Relaxed surfaces of Zr4PtC3 (P63/mmc)

Miller indices refer to the conventional cell with roughly a = 3.3 Å, c = 24.1 Å. A slab's termination, or an adsorbate's site, needn't be the most stable one. Unless it was free, the lattice is the bulk crystal's, which may come from another functional.

A (0001) slab (12 C, 4 Pt and 16 Zr atoms), relaxed in r2SCAN:
32
Lattice="3.3592 0 0 0 5.8182 0 0 0 39.0599" pbc="T T F"
Pt 1.68 1.035 7.668
Zr 0 0.042 9.552
Zr 1.68 2.85 9.577
C 1.68 4.845 10.722
C 0 1.941 10.756
Zr 1.68 0.957 12.229
Zr 0 3.884 12.204
C 1.68 2.907 13.515
C 0 5.813 13.519
Zr 0 1.937 14.831
Zr 1.68 4.843 14.828
C 1.68 0.967 16.289
C 0 3.873 16.287
Zr 1.68 2.907 17.488
Zr 0 5.814 17.489
Pt 0 1.935 19.53
Pt 1.68 4.844 19.53
Zr 1.68 2.905 21.571
Zr 0 5.816 21.572
C 1.68 0.964 22.773
C 0 3.876 22.771
Zr 0 1.934 24.232
Zr 1.68 4.846 24.229
C 1.68 2.903 25.541
C 0 5.816 25.545
Zr 0 3.866 26.83
Zr 1.68 0.975 26.856
C 0 1.936 28.338
C 1.68 4.85 28.303
Zr 1.68 2.951 29.508
Zr 0 5.759 29.482
Pt 0 3.944 31.392

A (0001) slab with Pt beyond the crystal's formula (6 C, 3 Pt and 8 Zr atoms), relaxed in r2SCAN:
17
Lattice="3.3592 0 0 -1.6796 2.9091 0 0 0 39.0599" pbc="T T F"
Pt 1.68 0.97 7.585
Zr 0 0 9.506
C 0 1.939 10.748
Zr 1.68 0.97 12.193
C 0 0 13.505
Zr 0 1.939 14.826
C 1.68 0.97 16.274
Zr 0 0 17.488
Pt 0 1.939 19.53
Zr 0 0 21.572
C 1.68 0.97 22.786
Zr 0 1.939 24.234
C 0 0 25.555
Zr 1.68 0.97 26.867
C 0 1.939 28.312
Zr 0 0 29.554
Pt 1.68 0.97 31.475

A (0001) slab with CZr2 beyond the crystal's formula (7 C, 2 Pt and 10 Zr atoms), relaxed in r2SCAN:
19
Lattice="3.3592 0 0 -1.6796 2.9091 0 0 0 41.6787" pbc="T T F"
Zr 1.68 0.97 7.608
C 0 0 8.732
Zr 0 1.939 10.164
C 1.68 0.97 11.568
Zr 0 0 12.773
Pt 0 1.939 14.833
Zr 0 0 16.868
C 1.68 0.97 18.07
Zr 0 1.939 19.53
C 0 0 20.839
Zr 1.68 0.97 22.149
C 0 1.939 23.609
Zr 0 0 24.81
Pt 1.68 0.97 26.846
Zr 0 0 28.905
C 0 1.939 30.11
Zr 1.68 0.97 31.515
C 0 0 32.947
Zr 0 1.939 34.071
